Relaxed structures from a DFT study of Y on C's site in SiC (P63mc); 4H polytype, quasi-cubic (k) C site, Y relaxed off the site, like an interstitial beside a vacancy

They can include metastable forms, forms that only their symmetry keeps from distorting, and reference structures, such as a clean host or a free molecule. Many lattices were held, and may come from another functional.

A supercell with the defect (35 C, 36 Si and 1 Y atoms, charge +3), relaxed in r2SCAN:
72
Lattice="9.228 0 0 4.614 7.9917 0 0 0 10.0714" pbc="T T T"
Si 4.625 2.67 0.029
Si 10.752 2.662 0.006
Si 7.681 7.979 0.007
Y 13.342 7.704 1.062
C 3.115 0.036 1.893
C 7.744 2.588 1.879
C 1.59 2.678 1.892
C 4.66 2.689 1.904
C 9.225 5.325 1.869
C 6.112 5.412 1.879
C 12.303 5.353 1.888
C 10.79 7.978 1.886
Si 3.13 1.806 2.532
Si 6.171 1.768 2.54
Si 7.702 4.447 2.503
Si 10.762 4.446 2.506
Si 4.616 4.459 2.541
Si 9.233 7.096 2.505
Si 9.352 1.854 2.66
Si 6.279 7.172 2.66
Si 12.028 6.944 2.887
C 3.087 1.782 4.42
C 6.156 1.763 4.425
C 4.605 4.449 4.425
C 7.685 4.438 4.378
C 10.754 4.433 4.394
C 9.217 7.097 4.394
C 9.239 1.784 4.497
C 6.163 7.11 4.498
C 12.246 7.07 4.655
Si 3.104 0.014 5.044
Si 1.565 2.681 5.045
Si 4.62 2.668 5.045
Si 7.675 2.683 5.025
Si 6.161 5.306 5.025
Si 9.219 5.323 5.021
Si 6.081 0.008 5.09
Si 3.048 5.262 5.091
Si 13.836 7.989 5.052
C 4.618 2.666 6.938
C 7.682 2.7 6.895
C 10.78 2.699 6.914
C 6.18 5.303 6.896
C 9.22 5.323 6.907
C 12.27 5.28 6.938
C 7.729 7.986 6.914
C 10.708 7.985 6.938
C 0.004 0.002 7.004
Si 1.688 0.974 7.472
Si 7.544 0.97 7.455
Si 9.228 3.56 7.548
Si 4.612 6.048 7.455
Si 7.697 6.212 7.548
Si 10.744 6.203 7.549
Si 4.605 0.906 7.586
Si 3.088 3.536 7.586
Si 6.151 3.551 7.565
Si 0.033 0.019 8.87
C 7.645 0.904 9.323
C 4.604 6.168 9.324
C 1.553 0.895 9.397
C 9.231 3.546 9.437
C 7.687 6.221 9.437
C 10.744 6.203 9.431
C 4.593 0.898 9.472
C 3.075 3.529 9.472
C 6.159 3.555 9.463
Si 7.706 2.669 10.047
Si 6.164 5.339 10.047
Si 12.257 5.295 10.035
Si 10.714 7.968 10.035
Si 9.213 5.319 10.061

A supercell with the defect (127 C, 128 Si and 1 Y atoms, charge +3), relaxed in r2SCAN:
256
Lattice="12.304 0 0 6.152 10.6556 0 0 0 20.1428" pbc="T T T"
Si 4.624 2.669 0.003
Si 7.696 2.668 0.007
Si 6.158 5.33 0.006
Si 9.235 5.332 0.002
Si 15.371 5.319 0.001
Si 12.292 10.652 0.001
Y 17.951 10.36 1.052
C 3.121 0.038 1.887
C 6.159 0.009 1.886
C 10.829 2.559 1.873
C 1.594 2.686 1.887
C 4.651 2.685 1.888
C 7.722 2.662 1.892
C 3.087 5.329 1.886
C 9.233 5.331 1.886
C 12.308 5.314 1.884
C 6.166 5.355 1.892
C 10.755 8.003 1.884
C 13.826 7.982 1.883
C 16.896 8.002 1.878
C 7.629 8.1 1.873
C 15.381 10.631 1.879
Si 3.133 1.81 2.536
Si 6.175 1.784 2.531
Si 9.243 1.755 2.546
Si 7.699 4.445 2.529
Si 10.785 4.423 2.524
Si 4.632 4.456 2.531
Si 13.86 4.459 2.533
Si 6.14 7.126 2.546
Si 9.222 7.13 2.524
Si 12.289 7.095 2.526
Si 15.355 7.088 2.522
Si 10.791 9.775 2.534
Si 13.817 9.754 2.523
Si 12.445 1.839 2.663
Si 7.814 9.857 2.668
Si 16.63 9.599 2.882
C 3.089 1.784 4.426
C 6.16 1.779 4.418
C 9.237 1.76 4.433
C 4.62 4.446 4.418
C 7.692 4.441 4.416
C 10.767 4.427 4.408
C 13.845 4.436 4.42
C 6.142 7.12 4.433
C 9.217 7.112 4.408
C 12.296 7.1 4.413
C 15.376 7.096 4.419
C 10.763 9.774 4.42
C 13.833 9.768 4.419
C 12.321 1.782 4.492
C 7.704 9.779 4.494
C 16.861 9.735 4.642
Si 9.226 5.327 5.041
Si 12.303 5.323 5.047
Si 10.761 7.994 5.047
Si 3.099 0.02 5.088
Si 6.146 0.006 5.054
Si 9.172 0.01 5.139
Si 1.566 2.674 5.088
Si 4.627 2.672 5.055
Si 7.691 2.666 5.053
Si 10.758 2.666 5.073
Si 3.078 5.32 5.054
Si 6.154 5.327 5.053
Si 4.594 7.939 5.139
Si 7.687 7.984 5.074
Si 13.833 7.987 5.051
Si 18.451 10.653 5.108
C 6.148 0.003 6.935
C 4.618 2.666 6.935
C 7.69 2.664 6.934
C 10.763 2.662 6.944
C 3.077 5.323 6.935
C 6.152 5.327 6.934
C 9.228 5.328 6.923
C 12.302 5.324 6.926
C 7.687 7.99 6.945
C 10.762 7.992 6.926
C 13.839 7.99 6.93
C 3.08 0.006 6.953
C 9.204 0.008 6.989
C 1.545 2.664 6.953
C 4.609 7.967 6.989
C 18.453 10.654 6.97
Si 1.539 0.888 7.586
Si 4.616 0.892 7.576
Si 7.672 0.896 7.591
Si 10.757 0.89 7.59
Si 3.081 3.551 7.575
Si 6.153 3.552 7.566
Si 9.224 3.553 7.568
Si 12.303 3.552 7.57
Si 4.612 6.196 7.591
Si 7.689 6.211 7.568
Si 10.764 6.214 7.558
Si 13.839 6.211 7.562
Si 6.149 8.871 7.59
Si 9.228 8.878 7.57
Si 12.299 8.879 7.562
Si 15.368 8.873 7.588
C 10.762 6.213 9.446
C 13.839 6.212 9.45
C 12.3 8.879 9.45
C 1.535 0.886 9.468
C 4.611 0.888 9.46
C 7.68 0.89 9.47
C 10.761 0.886 9.47
C 3.075 3.548 9.46
C 6.15 3.55 9.454
C 9.224 3.55 9.455
C 12.301 3.549 9.456
C 4.611 6.205 9.471
C 7.687 6.212 9.455
C 6.149 8.875 9.47
C 9.225 8.877 9.456
C 15.373 8.875 9.468
Si 4.615 2.664 10.077
Si 7.686 2.666 10.079
Si 10.763 2.665 10.077
Si 13.84 2.664 10.077
Si 3.072 5.323 10.078
Si 6.152 5.322 10.079
Si 9.226 5.326 10.07
Si 12.301 5.328 10.068
Si 4.61 7.986 10.081
Si 7.69 7.988 10.077
Si 10.765 7.989 10.068
Si 13.835 7.987 10.072
Si 9.227 10.654 10.077
Si 12.298 10.654 10.078
Si 15.373 10.654 10.081
Si 18.454 10.654 10.081
C -0.001 0 11.968
C 6.149 -0.001 11.96
C 4.615 2.665 11.962
C 7.688 2.666 11.963
C 10.765 2.665 11.965
C 13.841 2.665 11.965
C 3.074 5.325 11.96
C 6.153 5.325 11.963
C 9.226 5.327 11.955
C 12.302 5.329 11.953
C 7.691 7.99 11.965
C 10.766 7.99 11.953
C 13.836 7.988 11.955
C 16.915 7.99 11.967
C 9.228 10.654 11.965
C 15.377 10.654 11.967
Si 3.08 1.779 12.578
Si 6.152 1.776 12.584
Si 9.224 1.779 12.578
Si 12.304 1.777 12.578
Si 4.614 4.44 12.584
Si 7.691 4.441 12.585
Si 10.766 4.447 12.574
Si 13.84 4.445 12.576
Si 6.153 7.099 12.578
Si 9.234 7.101 12.574
Si 12.302 7.103 12.578
Si 15.372 7.1 12.575
Si 7.691 9.767 12.578
Si 10.769 9.763 12.576
Si 13.835 9.763 12.575
Si 16.918 9.768 12.579
C 3.082 1.78 14.475
C 6.155 1.777 14.482
C 9.227 1.78 14.473
C 12.307 1.78 14.489
C 4.616 4.442 14.482
C 7.693 4.442 14.482
C 10.768 4.452 14.467
C 13.841 4.45 14.47
C 6.154 7.102 14.473
C 9.239 7.101 14.467
C 12.303 7.104 14.474
C 15.37 7.101 14.466
C 7.694 9.769 14.489
C 10.774 9.763 14.47
C 13.834 9.761 14.466
C 16.921 9.77 14.49
Si 0.005 0.003 15.056
Si 3.097 0 15.063
Si 6.152 0 15.088
Si 1.548 2.683 15.063
Si 4.62 2.668 15.095
Si 7.688 2.667 15.093
Si 10.759 2.685 15.06
Si 3.075 5.329 15.088
Si 6.154 5.325 15.093
Si 9.229 5.329 15.09
Si 12.303 5.333 15.089
Si 7.704 7.976 15.06
Si 10.77 7.989 15.089
Si 13.834 7.988 15.084
Si 16.905 7.975 15.056
Si 15.359 10.653 15.056
C 10.759 2.704 16.948
C 7.721 7.965 16.948
C 16.885 7.963 16.942
C 15.339 10.641 16.942
C 0.009 0.005 17.047
C 4.62 2.667 16.992
C 7.691 2.667 16.991
C 13.855 2.706 16.954
C 6.155 5.327 16.991
C 9.232 5.331 16.988
C 12.303 5.331 16.984
C 15.376 5.33 16.984
C 10.768 7.99 16.984
C 13.832 7.986 16.978
C 9.271 10.647 16.954
C 12.304 10.651 16.984
Si 1.696 0.98 17.514
Si 10.619 0.969 17.494
Si 6.149 8.711 17.493
Si 4.64 0.894 17.616
Si 7.665 0.893 17.606
Si 3.095 3.571 17.616
Si 6.156 3.553 17.623
Si 9.216 3.569 17.615
Si 12.306 3.566 17.603
Si 4.606 6.191 17.606
Si 7.698 6.197 17.614
Si 10.768 6.217 17.618
Si 13.838 6.214 17.615
Si 9.241 8.874 17.603
Si 12.3 8.877 17.615
Si 15.358 8.867 17.584
Si 0.034 0.019 18.924
C 10.715 0.898 19.371
C 6.136 8.829 19.37
C 1.556 0.898 19.451
C 4.608 0.89 19.515
C 7.673 0.891 19.509
C 3.076 3.545 19.514
C 9.236 3.549 19.519
C 12.308 3.546 19.501
C 6.16 3.555 19.522
C 4.609 6.198 19.509
C 7.692 6.223 19.519
C 10.765 6.215 19.515
C 13.837 6.207 19.513
C 9.225 8.885 19.501
C 12.294 8.879 19.513
C 15.352 8.863 19.483
Si 10.781 2.666 20.11
Si 13.84 2.676 20.136
Si 12.302 5.328 20.139
Si 7.699 8.003 20.109
Si 10.765 7.99 20.139
Si 13.816 7.976 20.137
Si 16.864 7.954 20.092
Si 9.237 10.648 20.136
Si 15.321 10.626 20.093

A supercell with the defect (35 C, 36 Si and 1 Y atoms, charge +3), relaxed in HSE06 with r2SCAN's correction to the forces for the k-mesh:
72
Lattice="9.2062 0 0 4.6031 7.9728 0 0 0 10.0483" pbc="T T T"
Si 4.61 2.661 0.029
Si 10.721 2.651 0.006
Si 7.657 7.957 0.007
Y 13.305 7.682 1.056
C 3.107 0.037 1.888
C 7.73 2.575 1.874
C 1.587 2.67 1.887
C 4.651 2.684 1.9
C 9.202 5.312 1.862
C 12.274 5.345 1.882
C 6.095 5.405 1.873
C 10.768 7.956 1.88
Si 3.127 1.805 2.525
Si 6.16 1.763 2.533
Si 7.684 4.437 2.493
Si 10.739 4.438 2.497
Si 4.606 4.453 2.533
Si 9.213 7.081 2.496
Si 9.337 1.843 2.656
Si 6.261 7.166 2.654
Si 12.007 6.932 2.885
C 3.084 1.783 4.409
C 6.147 1.763 4.414
C 4.598 4.445 4.414
C 7.671 4.432 4.364
C 10.733 4.428 4.38
C 9.2 7.085 4.38
C 9.222 1.783 4.488
C 6.152 7.099 4.488
C 12.22 7.058 4.651
Si 3.098 0.017 5.03
Si 1.563 2.677 5.032
Si 4.612 2.664 5.032
Si 7.659 2.68 5.011
Si 6.148 5.297 5.011
Si 9.199 5.313 5.006
Si 13.804 7.971 5.043
Si 6.065 0.01 5.079
Si 3.04 5.25 5.079
C 4.606 2.659 6.922
C 7.663 2.694 6.878
C 10.754 2.693 6.898
C 6.165 5.29 6.878
C 9.197 5.309 6.889
C 12.238 5.265 6.923
C 7.71 7.966 6.897
C 10.679 7.965 6.923
C 0.002 0.001 6.988
Si 7.521 0.965 7.433
Si 4.596 6.03 7.434
Si 1.68 0.968 7.453
Si 6.133 3.539 7.547
Si 9.203 3.548 7.53
Si 7.675 6.194 7.53
Si 10.714 6.184 7.53
Si 4.59 0.901 7.57
Si 3.077 3.523 7.57
Si 0.024 0.014 8.847
C 7.619 0.892 9.3
C 4.583 6.15 9.301
C 1.535 0.884 9.378
C 6.137 3.541 9.441
C 9.201 3.531 9.414
C 7.66 6.2 9.414
C 10.71 6.182 9.408
C 4.573 0.891 9.451
C 3.06 3.513 9.451
Si 7.683 2.657 10.023
Si 6.142 5.325 10.023
Si 9.186 5.303 10.036
Si 12.223 5.28 10.011
Si 10.684 7.945 10.011

A supercell with the defect (35 C, 36 Si and 1 Y atoms, charge +3), relaxed in PBEsol with r2SCAN's correction to the forces for the k-mesh:
72
Lattice="9.2371 0 0 4.6185 7.9995 0 0 0 10.0796" pbc="T T T"
Si 4.625 2.67 0.03
Si 10.757 2.661 0.006
Si 7.683 7.984 0.007
Y 13.332 7.705 1.077
C 3.115 0.034 1.891
C 7.75 2.591 1.88
C 1.588 2.675 1.891
C 4.662 2.69 1.906
C 9.233 5.328 1.867
C 6.124 5.407 1.882
C 12.32 5.363 1.886
C 10.805 7.986 1.881
Si 3.134 1.807 2.533
Si 6.179 1.772 2.541
Si 7.709 4.448 2.5
Si 4.625 4.464 2.542
Si 10.773 4.451 2.505
Si 9.242 7.103 2.502
Si 6.278 7.175 2.649
Si 9.355 1.854 2.659
Si 11.995 6.927 2.9
C 3.094 1.789 4.421
C 6.168 1.771 4.428
C 7.699 4.448 4.378
C 10.772 4.444 4.393
C 4.615 4.459 4.428
C 9.232 7.109 4.392
C 9.252 1.793 4.503
C 6.172 7.122 4.497
C 12.266 7.085 4.665
Si 3.108 0.017 5.042
Si 1.569 2.687 5.045
Si 4.627 2.673 5.047
Si 7.685 2.691 5.027
Si 6.17 5.315 5.026
Si 9.231 5.331 5.021
Si 6.086 0.013 5.095
Si 9.236 0.002 5.055
Si 3.054 5.268 5.096
C 4.622 2.668 6.942
C 7.69 2.705 6.9
C 10.79 2.705 6.918
C 6.188 5.307 6.9
C 9.23 5.328 6.91
C 12.281 5.285 6.947
C 7.739 7.991 6.916
C 10.717 7.991 6.946
C 0.005 0.002 7.009
Si 1.688 0.972 7.472
Si 7.552 0.968 7.456
Si 4.615 6.055 7.459
Si 4.606 0.905 7.593
Si 3.089 3.536 7.595
Si 6.153 3.551 7.572
Si 9.234 3.561 7.553
Si 7.702 6.215 7.554
Si 10.752 6.206 7.553
Si 0.032 0.019 8.885
C 7.65 0.896 9.335
C 4.602 6.176 9.339
C 1.549 0.892 9.407
C 9.233 3.544 9.443
C 7.687 6.221 9.443
C 10.747 6.203 9.438
C 4.59 0.895 9.481
C 3.072 3.526 9.482
C 6.156 3.553 9.47
Si 12.267 5.301 10.04
Si 10.722 7.973 10.038
Si 7.709 2.668 10.056
Si 6.165 5.342 10.058
Si 9.217 5.321 10.067
